Relaxed surfaces of MgMo2O4 (Fd-3m)

Miller indices refer to the conventional cell with roughly a = 8.7 Å. A slab's termination, or an adsorbate's site, needn't be the most stable one. Unless it was free, the lattice is the bulk crystal's, which may come from another functional.

A (111) slab (12 Mg, 24 Mo and 48 O atoms), relaxed in r2SCAN+U:
84
Lattice="6.1805 0 0 0 10.8095 0 0 0 29.7917" pbc="T T F"
Mo 4.011 3.758 7.283
Mg 1.098 1.891 8.54
O 4.18 5.392 8.513
Mg 4.203 7.328 8.458
O 2.739 2.871 8.601
O 5.663 2.854 8.638
O 0.986 0.047 8.818
O 2.607 8.188 8.837
O 4.152 0.105 8.862
O 1.001 5.494 8.855
O 5.759 8.314 8.887
Mo 5.738 9.997 9.836
Mo 4.211 1.892 9.914
Mo 5.658 4.581 9.912
Mo 2.606 4.658 9.887
Mo 1.099 7.299 9.931
Mo 2.584 9.963 9.906
O 5.657 0.916 11.135
O 2.622 1.033 11.073
O 4.095 3.688 11.098
O 1.068 3.814 11.131
O 5.667 6.358 11.108
O 1.029 9.104 11.116
O 4.227 9.24 11.146
O 2.555 6.312 11.191
Mg 4.123 7.36 11.837
Mg 1.044 1.938 11.855
Mo 4.086 0.157 12.394
Mo 0.975 5.553 12.43
Mg 4.102 3.77 13.073
Mg 1.024 9.173 13.08
O 4.122 1.87 13.703
O 2.493 4.751 13.735
O 1.035 7.273 13.708
O 5.587 10.161 13.713
O 0.974 2.005 13.814
O 5.705 4.721 13.785
O 4.066 7.412 13.812
O 2.633 10.149 13.756
Mo 2.55 1.117 14.956
Mo 5.639 1.063 15.004
Mo 1.047 3.791 14.991
Mo 2.55 6.477 15.01
Mo 5.642 6.52 14.958
Mo 4.138 9.203 14.973
O 4.064 0.178 16.149
O 2.497 2.831 16.248
O 5.719 2.844 16.203
O 0.976 5.58 16.156
O 5.582 8.244 16.234
O 2.614 8.277 16.18
O 1.032 0.309 16.256
O 4.125 5.724 16.257
Mg 4.112 3.823 16.879
Mg 1.009 9.22 16.897
Mo 4.062 7.446 17.539
Mo 0.991 2.021 17.558
Mg 4.122 0.225 18.109
Mg 1.025 5.633 18.132
O 2.542 1.236 18.829
O 1.121 3.746 18.814
O 4.101 3.881 18.843
O 5.626 6.66 18.776
O 5.719 1.124 18.87
O 2.573 6.642 18.858
O 4.137 9.176 18.855
O 0.992 9.281 18.874
Mo 1.087 0.27 20.045
Mo 5.654 3.006 20.044
Mo 4.175 5.679 20.045
Mo 2.628 2.982 20.116
Mo 5.689 8.301 20.097
Mo 2.542 8.382 20.074
O 1.043 2.058 21.081
O 4.054 2.095 21.119
O 2.655 4.65 21.078
O 5.666 4.76 21.134
O 4.074 7.479 21.136
O 1.065 7.532 21.379
O 2.51 10.101 21.44
O 5.795 10.109 21.367
Mg 4.152 0.269 21.457
Mg 1.086 5.63 21.502
Mo 0.999 9.409 22.686

A (100) slab (16 Mg, 32 Mo and 64 O atoms), relaxed in r2SCAN+U:
112
Lattice="6.1805 0 0 0 12.361 0 0 0 32.465" pbc="T T F"
O 6.168 6.265 7.307
O 0.013 9.184 7.307
Mo 1.489 7.703 7.428
Mo 4.693 7.745 7.427
O 3.116 6.341 7.555
O 3.066 9.107 7.556
Mg 6.126 4.957 8.657
Mg 0.056 10.492 8.656
O 1.625 1.529 9.508
O 4.556 1.561 9.508
O 4.611 7.663 9.521
O 1.571 7.789 9.522
Mo 3.103 0.108 9.608
Mo 3.079 2.982 9.609
Mo 3.023 6.188 9.585
Mo 3.158 9.263 9.585
O 1.572 4.578 9.655
O 4.511 4.631 9.682
O 1.67 10.82 9.682
O 4.61 10.873 9.654
Mg 0.001 1.545 10.618
Mg 0 7.725 10.739
O 3.048 3.139 11.67
O 3.133 12.312 11.669
Mo 4.624 4.595 11.811
Mo 1.541 4.672 11.794
O 3.113 6.111 11.783
O 3.067 9.34 11.783
Mo 4.64 10.779 11.792
Mo 1.557 10.856 11.811
O 0.027 3.143 11.859
O 6.143 6.114 11.881
O 0.038 9.337 11.881
O 6.154 12.308 11.859
Mg 3.09 1.545 12.884
Mg 3.09 7.726 12.933
O 1.488 4.598 13.94
O 4.692 10.854 13.939
Mo 0.037 0.007 13.998
Mo 6.143 3.084 13.998
O 4.692 4.659 13.954
Mo 0.036 6.174 14.03
Mo 6.145 9.278 14.029
O 1.488 10.793 13.954
O 4.682 1.515 14.068
O 1.498 1.576 14.068
O 4.699 7.696 14.11
O 1.481 7.756 14.11
Mg 3.086 4.646 15.128
Mg 3.094 10.806 15.128
O 6.151 0.062 16.146
O 0.029 3.03 16.146
Mo 1.549 1.51 16.215
Mo 4.631 1.581 16.215
O 6.151 6.233 16.168
O 0.03 9.219 16.167
O 3.12 0.053 16.297
O 3.06 3.038 16.298
O 3.12 6.242 16.319
Mo 1.541 7.69 16.25
Mo 4.64 7.762 16.25
O 3.061 9.21 16.319
Mg 6.176 4.625 17.337
Mg 0.004 10.827 17.337
O 4.571 1.516 18.355
O 1.609 1.576 18.355
Mo 3.126 3.098 18.436
O 4.589 7.695 18.397
O 1.592 7.757 18.397
Mo 3.055 12.355 18.435
O 1.602 4.613 18.511
O 4.579 4.673 18.526
Mo 3.053 6.187 18.467
Mo 3.128 9.265 18.467
O 1.602 10.779 18.525
O 4.578 10.84 18.511
Mg 0 1.545 19.532
Mg 0 7.725 19.581
O 3.052 3.157 20.584
O 3.117 6.128 20.606
O 3.064 9.323 20.606
O 3.128 12.295 20.584
O 0.023 3.159 20.682
Mo 4.631 4.598 20.673
Mo 1.534 4.676 20.654
Mo 4.647 10.776 20.654
Mo 1.55 10.853 20.671
O 6.158 12.292 20.683
O 6.138 6.131 20.796
O 0.042 9.32 20.796
Mg 3.09 1.545 21.726
Mg 3.09 7.725 21.847
O 1.42 4.639 22.783
O 4.661 4.693 22.811
O 1.518 10.759 22.81
O 4.76 10.812 22.783
Mo 0.067 0.008 22.88
O 4.66 1.482 22.944
O 1.519 1.608 22.943
Mo 6.112 3.083 22.88
Mo 6.168 6.288 22.857
Mo 0.012 9.163 22.856
O 1.465 7.71 22.957
O 4.714 7.741 22.957
Mg 3.034 4.312 23.809
Mg 3.145 11.138 23.808
O 6.155 0.161 24.91
O 0.024 2.927 24.909
Mo 1.602 1.523 25.037
Mo 4.578 1.565 25.038
O 3.103 0.084 25.158
O 3.077 3.003 25.158
